Relaxed surfaces of NaAg3In4S8 (R-3m)

Miller indices refer to the conventional cell with roughly a = 7.7 Å, c = 18.9 Å. A slab's termination, or an adsorbate's site, needn't be the most stable one. Unless it was free, the lattice is the bulk crystal's, which may come from another functional.

A (01-12) slab (6 Ag, 8 In, 2 Na and 16 S atoms), relaxed in r2SCAN with the first 16 atoms held:
32
Lattice="7.6725 0 0 0 7.6978 0 0 0 23.1064" pbc="T T F"
S 0.109 3.849 10.106
S 3.782 3.849 10.086
S 3.752 0 10.243
In 1.931 1.924 10.174
Ag 5.767 1.924 10.174
In 1.931 5.773 10.174
Ag 5.767 5.773 10.174
S 0.08 0 10.262
S 1.914 1.829 12.844
S 1.914 5.869 12.844
In 0.025 0 12.891
In 3.862 0 12.891
S 5.809 1.829 12.938
Ag 0.025 3.849 12.891
Na 3.862 3.849 12.891
S 5.809 5.869 12.938
Na 0.259 0 6.816
S 5.801 2.158 7.06
S 5.801 5.54 7.06
S 1.957 2.085 7.488
In 3.908 3.849 7.538
S 1.957 5.613 7.488
In 0.033 3.849 7.575
Ag 5.186 0 8.132
S 3.826 0 15.519
In 5.905 1.987 15.487
Ag 2.138 2.09 15.527
Ag 2.138 5.607 15.527
In 5.905 5.711 15.487
S 0.138 3.849 15.626
S 7.51 0 15.674
S 4.28 3.849 16.029

A (11-20) slab (9 Ag, 12 In, 3 Na and 24 S atoms), relaxed in r2SCAN with the first 24 atoms held:
48
Lattice="7.6725 0 0 -0.0505 10.8683 0 0 0 26.5581" pbc="T T F"
S 5.758 5.387 11.259
S 1.864 5.481 11.259
Ag 1.905 2.717 11.355
In 5.742 2.717 11.355
In 1.88 8.151 11.355
Ag 5.716 8.151 11.355
S 5.725 0.047 11.45
S 1.897 10.821 11.45
In 0 0 13.279
In 3.836 0 13.279
S 3.89 2.629 13.279
S 7.563 2.648 13.279
Ag -0.025 5.434 13.279
Na 3.811 5.434 13.279
S 0.059 8.22 13.279
S 3.731 8.239 13.279
S 5.725 0.047 15.108
S 1.897 10.821 15.108
Ag 1.905 2.717 15.203
In 5.742 2.717 15.203
In 1.88 8.151 15.203
Ag 5.716 8.151 15.203
S 5.758 5.387 15.299
S 1.864 5.481 15.299
S 5.311 0.381 7.349
S 5.84 5.169 7.524
In 5.703 2.702 7.897
Ag 5.469 9.012 8.622
Na 0.12 0.036 9.121
S 3.351 7.869 9.162
Ag 3.766 0.2 9.454
S -0.006 2.83 9.522
S 3.758 2.967 9.512
In 3.976 5.514 9.459
In 7.552 5.498 9.498
S 7.633 8.03 9.463
S -0.006 2.83 17.036
S 3.758 2.967 17.046
Ag 3.766 0.2 17.104
In 3.976 5.514 17.099
In 7.552 5.498 17.061
S 7.633 8.03 17.095
Na 0.12 0.036 17.437
S 3.351 7.869 17.396
Ag 5.469 9.012 17.936
In 5.703 2.702 18.661
S 5.84 5.169 19.035
S 5.311 0.381 19.209

A (11-26) slab (15 Ag, 20 In, 5 Na and 40 S atoms), relaxed in r2SCAN with the first 24 atoms held:
80
Lattice="10.8684 0 0 5.4164 12.1672 0 0 0 27.0759" pbc="T T F"
S 10.848 3.583 12.269
Ag 2.744 3.665 12.327
In 8.178 3.665 12.327
Na 5.452 9.748 12.327
In 10.886 9.748 12.327
S 13.515 9.769 12.264
S 5.508 3.746 12.385
S 8.258 9.727 12.39
S 8.255 1.264 13.449
Ag 5.47 1.234 13.541
In 10.904 1.234 13.541
S 5.508 7.217 13.538
In 8.178 7.317 13.541
Ag 13.612 7.317 13.541
S 10.848 7.417 13.543
S 2.685 1.203 13.633
S 8.099 4.907 14.691
S 10.848 10.888 14.697
S 2.841 4.865 14.817
In 5.47 4.886 14.754
Na 10.904 4.886 14.754
In 8.178 10.97 14.754
Ag 13.612 10.97 14.754
S 5.508 11.051 14.812
S 7.626 6.662 6.752
Na 10.937 7.039 7.088
Ag 8.306 8.825 7.415
S 13.789 7.198 7.492
In 5.415 7.005 7.744
S 8.817 11.085 7.926
S 11.082 4.553 8.308
Ag 8.016 4.759 8.504
S 13.438 10.977 8.736
S 5.237 4.776 8.823
In 2.64 4.943 8.965
In 10.977 10.775 8.96
S 2.564 2.5 9.792
S 5.468 8.468 9.797
In 13.675 8.596 9.815
Ag 7.409 10.174 9.837
Na 5.403 2.345 9.906
S 8.307 2.522 9.884
Ag 10.078 6.156 9.908
S 11.059 8.465 9.921
In 10.906 2.549 9.994
S 10.903 0.125 11.023
In 8.281 0.022 11.093
Ag 2.878 0.332 11.149
S 2.846 6.27 11.121
S 10.926 12.087 11.139
In 5.431 6.101 11.193
S 8.046 6.038 11.268
S 11.03 2.323 15.923
In 2.776 2.537 16.024
S 5.381 2.556 15.996
In 11.018 8.44 16.009
S 8.341 8.515 15.988
S 13.599 8.46 15.956
Ag 8.87 3.457 16.626
Na 11.019 12.163 17.034
S 8.252 0.259 17.08
In 2.727 6.001 17.082
S 5.264 6.102 17.191
S 2.59 0.054 17.251
Ag 8.32 6.27 17.295
In 10.855 0.121 17.391
S 11.122 6.111 17.381
Ag 6.271 8.439 17.437
In 13.621 10.011 17.941
In 5.425 3.714 18.319
Ag 8.701 9.994 18.255
S 2.871 3.72 18.404
S 11.207 9.628 18.359
Ag 11.039 3.822 18.553
S 7.847 4.277 18.807
S 5.071 10.1 18.764
Ag 3.911 0.645 19.197
In 8.18 1.769 19.198
S 10.572 1.586 19.588
S 5.837 1.788 20.058

A (02-21) slab (12 Ag, 16 In, 4 Na and 32 S atoms), relaxed in r2SCAN with the first 20 atoms held:
64
Lattice="7.6978 0 0 -3.8489 12.7044 0 0 0 27.9474" pbc="T T F"
S 0 10.41 12.28
S 1.829 4.029 12.443
S 5.869 4.029 12.443
S 3.849 10.504 12.409
In 0 2.302 13.208
Ag 3.849 2.302 13.208
Ag -1.924 8.654 13.208
Ag 1.924 8.654 13.208
S 1.829 0.574 13.974
S 5.869 0.574 13.974
S 0 6.803 14.008
S 3.849 6.897 14.137
In 1.924 5.186 14.849
In 5.773 5.186 14.849
Na 0 11.538 14.849
In 3.849 11.538 14.849
S 0 3.475 15.561
S 3.849 3.569 15.69
S -2.02 9.798 15.725
S 2.02 9.798 15.725
S 2.569 1.162 6.824
S 3.713 7.551 7.144
S -0.234 8.052 7.555
Na 0.215 0.319 8.04
Ag 2.281 3.155 8.194
In 5.673 6.45 8.342
In 1.759 6.716 8.317
Ag 3.74 9.627 8.419
In -0.23 12.615 8.516
S 4.594 4.286 8.659
S 0.49 4.693 8.96
S 1.711 11.076 9.027
S -1.984 10.885 9.281
Ag 6.122 2.816 9.798
In -0.105 9.176 9.918
S 3.778 1.004 10.823
S -0.123 1.103 10.82
S -1.781 7.35 10.806
S 1.846 7.577 10.762
Na 3.829 5.432 11.126
In 0.107 5.681 11.379
In 1.902 12.093 11.466
In -1.956 12.089 11.588
Ag 0.012 8.185 16.177
Ag 5.774 1.696 16.324
In 3.798 8.097 16.447
Ag 1.891 1.799 16.572
S 5.601 6.347 17.291
S -3.721 12.589 17.288
S 0.164 12.679 17.408
S 1.994 6.198 17.459
In -1.912 10.932 17.995
In 3.815 4.554 18.05
Na 0.014 4.391 18.212
In 2.034 11.168 18.418
Ag 1.364 8.199 18.803
Ag -1.349 7.95 18.892
S 3.777 9.3 18.88
S 2.062 2.586 19.229
In 4.232 1.391 19.527
S 5.48 3.514 19.498
S -0.253 9.968 19.659
Ag 0.047 1.334 19.811
S 2.053 12.605 20.567

A (01-15) slab (24 Ag, 32 In, 8 Na and 64 S atoms), relaxed in r2SCAN with the first 40 atoms held:
128
Lattice="13.3184 0 0 -4.4492 14.7386 0 0 0 27.9213" pbc="T T F"
S 6.523 5.99 12.263
S 4.299 13.359 12.263
S 1.015 2.217 12.396
S 7.598 2.293 12.417
S -0.152 6.085 12.396
S -1.209 9.586 12.396
S 5.373 9.663 12.417
S -2.377 13.454 12.396
In 3.25 0.981 13.184
Ag 9.909 0.981 13.184
Na 2.137 4.666 13.184
Ag 8.796 4.666 13.184
In 1.025 8.35 13.184
Ag 7.684 8.35 13.184
Na -0.087 12.035 13.184
Ag 6.572 12.035 13.184
S 4.427 3.246 13.971
S 9.995 7.038 13.95
S 3.259 7.114 13.971
S 2.202 10.616 13.971
S 7.771 14.407 13.95
S 1.034 14.484 13.971
S 11.069 3.342 14.105
S 8.845 10.711 14.105
In -0.087 1.984 14.819
In 6.572 1.984 14.819
In -1.2 5.668 14.819
Ag 5.46 5.668 14.819
In -2.312 9.353 14.819
In 4.347 9.353 14.819
In -3.424 13.038 14.819
Ag 3.235 13.038 14.819
S 2.074 0.626 15.533
S -0.15 7.995 15.533
S 8.717 0.721 15.667
S 7.66 4.223 15.667
S 0.924 4.299 15.688
S 6.492 8.09 15.667
S 5.435 11.592 15.667
S -1.301 11.669 15.688
S 3.906 3.401 6.946
S 1.652 10.688 7.024
S 9.733 2.936 7.336
S 8.99 6.658 7.506
S 6.921 13.957 7.496
Ag 3.354 9.16 8.032
Ag 5.453 1.789 8.104
S -2.735 11.044 8.052
In 11.633 1.648 8.177
Ag 2.303 2.162 8.245
S -0.231 3.72 8.202
In 10.811 4.963 8.299
In 4.476 5.179 8.477
In 10.017 8.672 8.472
Ag 0.424 9.246 8.532
In 2.255 12.518 8.493
In 8.912 12.857 8.528
S 5.098 7.59 8.837
S 7.236 0.177 8.863
S -1.156 7.47 9.098
S 1.315 0.132 9.194
S 6.617 4.14 9.28
S 4.448 11.509 9.255
Na 8.743 2.481 9.863
Na 6.578 9.891 9.92
In 7.919 6.188 9.952
Ag 1.079 6.465 9.981
In 5.73 13.552 9.965
Ag -1.045 13.789 9.995
Ag -1.474 10.968 10.274
Ag 0.618 3.669 10.464
S 11.079 1.086 10.655
S 3.194 5.123 10.655
S 8.8 8.491 10.686
S 0.959 12.401 10.662
S 10.045 5.028 10.765
S 7.846 12.349 10.761
S 4.415 1.408 10.865
S 2.203 8.759 10.871
In 4.35 7.37 11.435
In 6.53 0.013 11.473
In 5.504 3.639 11.634
In 11.088 7.311 11.59
In -4.431 14.735 11.563
In 3.289 11.014 11.652
Ag 2.212 6.566 16.296
Na 6.471 14.013 16.285
In 9.868 2.919 16.382
Na 8.703 6.646 16.427
In 7.642 10.309 16.415
Ag -0.082 14.064 16.441
Ag 3.031 2.797 16.863
S 10.974 5.196 17.125
S 8.734 12.539 17.212
S 5.439 1.849 17.311
Ag 0.821 9.536 17.311
S 12.278 1.82 17.429
S 4.56 5.53 17.438
S 10.083 9.155 17.423
S 2.161 12.846 17.367
S 3.366 9.255 17.453
In 6.661 4.02 17.979
In 4.582 11.384 18.039
In -2.326 11.505 17.977
Ag 0.949 0.432 18.07
Ag -1.466 7.544 18.227
In -0.216 4.216 18.375
S 0.887 6.575 18.534
In 7.572 0.105 18.605
In 5.34 7.701 18.589
S 8.587 2.387 18.773
S 6.623 9.853 18.864
Ag 11.369 0.157 18.952
S -1.739 13.711 19.022
Ag 8.686 8.056 19.108
S 2.037 3.155 19.293
S 7.447 5.959 19.448
S -0.315 10.479 19.371
In 0.598 12.765 19.402
S 5.101 13.391 19.408
In 2.938 5.418 19.456
Na 4.046 1.324 19.816
Ag 9.879 5.567 19.837
Na 1.826 8.667 20.128
Ag 10.455 2.825 20.155
S -1.328 4.556 20.631
S 4.064 7.148 20.723
S 1.696 14.493 20.675

A (12-32) slab (15 Ag, 20 In, 5 Na and 40 S atoms), relaxed in r2SCAN with the first 32 atoms held:
80
Lattice="10.8684 0 0 -5.3807 12.1352 0 0 0 25.952" pbc="T T F"
S 8.101 6.172 11.129
S 5.432 12.089 11.079
Ag 2.708 0.012 11.16
In 8.142 0.012 11.16
S 5.473 0.07 11.242
S 2.803 5.988 11.191
Ag 0.018 6.08 11.16
In 5.452 6.08 11.16
S 5.508 8.506 12.277
Na 0 2.441 12.377
In 5.434 2.441 12.377
S 8.063 2.378 12.398
S 2.806 2.504 12.356
In -2.69 8.509 12.377
Ag 2.744 8.509 12.377
S -0.02 8.512 12.477
S 5.396 4.813 13.512
In 2.726 4.871 13.594
Ag 8.16 4.871 13.594
S -2.613 10.847 13.624
In 0.036 10.939 13.594
Ag 5.47 10.939 13.594
S 2.685 11.03 13.563
S 0.056 4.929 13.675
S 5.473 1.23 14.71
Ag 2.708 1.233 14.81
In 8.142 1.233 14.81
S 2.647 7.237 14.831
In 0.018 7.3 14.81
Na 5.452 7.3 14.81
S -2.611 7.363 14.789
S -0.056 1.236 14.91
S 8.421 5.238 7.108
S 0.402 11.507 7.11
Na 5.157 5.08 7.184
S 2.414 5.187 7.501
S 5.167 10.963 7.466
In 2.7 11.172 7.786
In -0.049 5.183 7.873
S 2.426 1.571 8.246
Ag -1.819 11.511 8.462
Ag 5.543 1.412 8.57
Ag 7.499 3.618 8.684
S -0.217 7.481 8.693
In 0.086 1.072 8.81
In -2.727 7.2 8.807
S 5.556 7.29 8.771
Ag 2.605 7.363 8.792
S 8.42 1.306 8.875
In 2.622 3.72 9.725
S 0.046 3.644 9.847
S -2.83 9.673 9.841
In 5.46 9.701 9.81
S 5.259 3.601 9.894
S 2.836 9.691 9.901
Na 0.093 9.785 9.929
Ag 5.553 3.702 15.882
S -0.104 9.676 15.967
S 8.29 3.469 16.117
S 5.556 9.81 16.127
In 0.035 3.575 16.23
S 2.623 3.796 16.184
In -2.717 9.825 16.223
Ag 7.518 5.798 16.545
S 2.919 12.008 17.101
In 0.055 0.118 17.158
S 2.597 0.08 17.215
S 0.131 5.998 17.195
In 2.743 6.232 17.178
Ag 2.088 9.626 17.175
S 5.268 5.799 17.567
Ag 4.04 2.38 17.74
Na -0.002 11.795 18.007
In 5.449 8.213 18.146
In 8.072 2.1 18.291
Ag -1.572 7.181 18.297
S -0.3 2.252 18.568
S -3.122 8.881 18.748
S 3.059 8.132 18.844
S 5.908 2.079 19.292

A (11-23) slab (12 Ag, 16 In, 4 Na and 32 S atoms), relaxed in r2SCAN with the first 20 atoms held:
64
Lattice="7.6725 0 0 -3.811 12.7615 0 0 0 28.0771" pbc="T T F"
S -0.029 3.434 12.331
S 3.971 3.442 12.348
S -1.897 9.745 12.408
S 1.998 9.785 12.494
Ag 1.956 1.73 13.23
In 5.792 1.73 13.23
In 0.051 8.111 13.23
In 3.887 8.111 13.23
S -1.897 6.436 13.966
S 3.941 0.026 14.129
S 7.614 0.018 14.111
S 1.998 6.476 14.051
Na 0.051 4.628 14.869
Ag 3.887 4.628 14.869
Ag -1.855 11.009 14.869
In 1.981 11.009 14.869
S 0.16 9.238 15.626
S 3.833 9.23 15.608
S 5.776 2.78 15.686
S 1.998 2.82 15.771
S 1.534 6.786 6.887
Na 3.763 5.115 7.36
S 0.084 0.739 7.565
Ag 0.679 8.833 7.672
Ag -0.134 5.439 7.92
Ag 2.005 12.221 8.156
S 4.371 9.654 8.533
S 0.072 10.903 8.668
In -2.251 11.907 8.691
S 2.172 3.521 8.881
S 5.948 4.04 9.05
Ag 2.09 6.765 9.333
In 0.083 2.272 9.728
Ag 2.341 9.817 9.971
In 3.713 2.189 10.18
In -1.967 8.484 10.204
S 5.709 0.775 10.745
S 1.794 0.507 10.821
S -0.06 7.02 10.847
S 3.968 6.812 10.935
In 5.874 5.067 11.442
Na 0.05 11.565 11.491
In 1.985 7.537 16.28
In 3.949 1.074 16.356
Ag -1.778 7.577 16.357
In -0.068 1.063 16.518
S 1.92 12.169 17.268
S 3.902 6.106 17.397
S 0.316 5.887 17.521
S -1.783 12.54 17.497
In 2.209 4.262 17.795
Na 3.85 10.415 18.225
S -1.697 8.708 18.914
S -0.275 1.871 19.138
In 2.039 1.109 19.711
In 0.053 7.059 19.743
S 3.168 3.336 19.804
Ag 5.734 3.56 19.843
In 4.24 6.999 19.755
Ag 5.416 0.586 19.884
Ag -0.88 10.608 20.068
S 2.161 8.187 20.318
S -1.671 5.775 21.006
S -0.317 12.604 21.198

A (01-12) slab (18 Ag, 24 In, 6 Na and 48 S atoms), relaxed in r2SCAN with the first 48 atoms held:
96
Lattice="7.6978 0 0 0 23.0176 0 0 0 23.1064" pbc="T T F"
S 3.849 3.89 10.086
S 3.849 7.563 10.106
S 3.849 11.563 10.086
S 3.849 15.236 10.106
S 3.849 19.236 10.086
S 3.849 22.908 10.106
Ag 1.924 1.905 10.174
Ag 5.773 1.905 10.174
S 0 3.92 10.243
In 1.924 5.742 10.174
In 5.773 5.742 10.174
Ag 1.924 9.578 10.174
Ag 5.773 9.578 10.174
S 0 11.593 10.243
In 1.924 13.414 10.174
In 5.773 13.414 10.174
Ag 1.924 17.251 10.174
Ag 5.773 17.251 10.174
S 0 19.265 10.243
In 1.924 21.087 10.174
In 5.773 21.087 10.174
S 0 7.593 10.262
S 0 15.266 10.262
S 0 22.938 10.262
S 1.829 5.758 12.844
S 5.869 5.758 12.844
S 1.829 13.431 12.844
S 5.869 13.431 12.844
S 1.829 21.103 12.844
S 5.869 21.103 12.844
S 1.829 1.864 12.938
S 5.869 1.864 12.938
In 0 3.811 12.891
Na 3.849 3.811 12.891
In 0 7.647 12.891
Ag 3.849 7.647 12.891
S 1.829 9.536 12.938
S 5.869 9.536 12.938
In 0 11.484 12.891
Na 3.849 11.484 12.891
In 0 15.32 12.891
Ag 3.849 15.32 12.891
S 1.829 17.209 12.938
S 5.869 17.209 12.938
In 0 19.156 12.891
Na 3.849 19.156 12.891
In 0 22.992 12.891
Ag 3.849 22.992 12.891
S 2.281 1.803 7.148
S 2.282 9.476 7.148
S 2.281 17.148 7.149
Na 0.103 0.048 7.299
S 5.788 2.192 7.319
Na 0.103 7.721 7.299
S 5.788 9.864 7.319
Na 0.103 15.393 7.299
S 5.788 17.537 7.319
S 5.565 5.879 7.394
S 5.565 13.551 7.394
S 5.565 21.224 7.394
Ag 0.112 3.687 7.516
S 1.88 5.485 7.498
Ag 0.113 11.359 7.516
S 1.88 13.158 7.498
Ag 0.112 19.032 7.516
S 1.88 20.83 7.498
In 4.097 0.211 7.595
In 3.835 3.841 7.558
In 4.098 7.884 7.595
In 3.835 11.513 7.558
In 4.097 15.556 7.595
In 3.835 19.186 7.558
S 3.847 0.044 15.52
In 2.01 1.808 15.509
In 5.686 1.808 15.506
S 3.847 7.716 15.52
In 2.01 9.481 15.509
In 5.685 9.48 15.506
S 3.847 15.389 15.52
In 2.011 17.154 15.509
In 5.686 17.152 15.506
S 0 3.472 15.573
S 0.001 11.144 15.574
S 0 18.817 15.574
S 0 0.26 15.73
S 7.697 7.933 15.73
S 0.001 15.605 15.73
Ag 3.844 5.432 15.913
Ag 3.841 13.104 15.913
Ag 3.845 20.777 15.913
Ag 0.002 5.684 16.138
Ag 0.013 13.356 16.138
Ag 0.003 21.029 16.138
S 3.848 3.199 16.531
S 3.848 10.871 16.531
S 3.849 18.544 16.531
